Relaxed structures from a DFT study of gaseous GaH2(NMe3); name: dihydrido(trimethylamine)gallium

They can include metastable forms and fragments. An ion may have rearranged or come apart. Learned potentials proposed many of the starting structures.

The neutral form of GaH2(NMe3) (3 C, 1 Ga, 11 H and 1 N atoms, doublet), relaxed in ωB97X-D3(BJ):
16
pbc="F F F"
Ga -1.165 -1.322 1.212
H -0.598 -2.674 0.574
H -0.574 -0.829 2.612
C 1.354 -0.193 0.16
N -0.082 0.053 -0.047
C -0.449 -0.198 -1.448
C -0.428 1.428 0.343
H 1.6 -0.036 1.219
H 1.963 0.486 -0.463
H 1.585 -1.235 -0.102
H -1.528 -0.038 -1.576
H -0.217 -1.241 -1.702
H 0.104 0.477 -2.127
H 0.126 2.162 -0.268
H -0.183 1.575 1.404
H -1.508 1.584 0.21

The cation of GaH2(NMe3) (3 C, 1 Ga, 11 H and 1 N atoms, charge +1, singlet), relaxed in ωB97X-D3(BJ):
16
pbc="F F F"
Ga -0.807 -1.35 1.232
H -1.002 -2.676 0.473
H -0.96 -0.729 2.633
C 1.446 -0.149 0.116
N -0.028 0.021 -0.019
C -0.446 -0.243 -1.422
C -0.424 1.396 0.39
H 1.747 0.039 1.158
H 1.969 0.566 -0.537
H 1.731 -1.17 -0.179
H -1.538 -0.142 -1.507
H -0.153 -1.261 -1.71
H 0.035 0.482 -2.097
H 0.058 2.134 -0.27
H -0.114 1.577 1.427
H -1.515 1.504 0.313

The anion of GaH2(NMe3) (3 C, 1 Ga, 11 H and 1 N atoms, charge -1, singlet), relaxed in ωB97X-D3(BJ):
16
pbc="F F F"
Ga -1.482 -1.638 -0.976
H -0.27 -2.723 -0.408
H -2.283 -1.471 0.54
C -0.737 1.348 -0.097
N 0.031 0.115 -0.085
C 1.157 0.168 -1.001
C 0.45 -0.243 1.261
H -0.139 2.216 0.262
H -1.621 1.225 0.546
H -1.09 1.546 -1.12
H 1.897 0.948 -0.71
H 1.651 -0.815 -1.018
H 0.788 0.376 -2.017
H 0.953 -1.22 1.231
H 1.135 0.522 1.697
H -0.44 -0.352 1.895
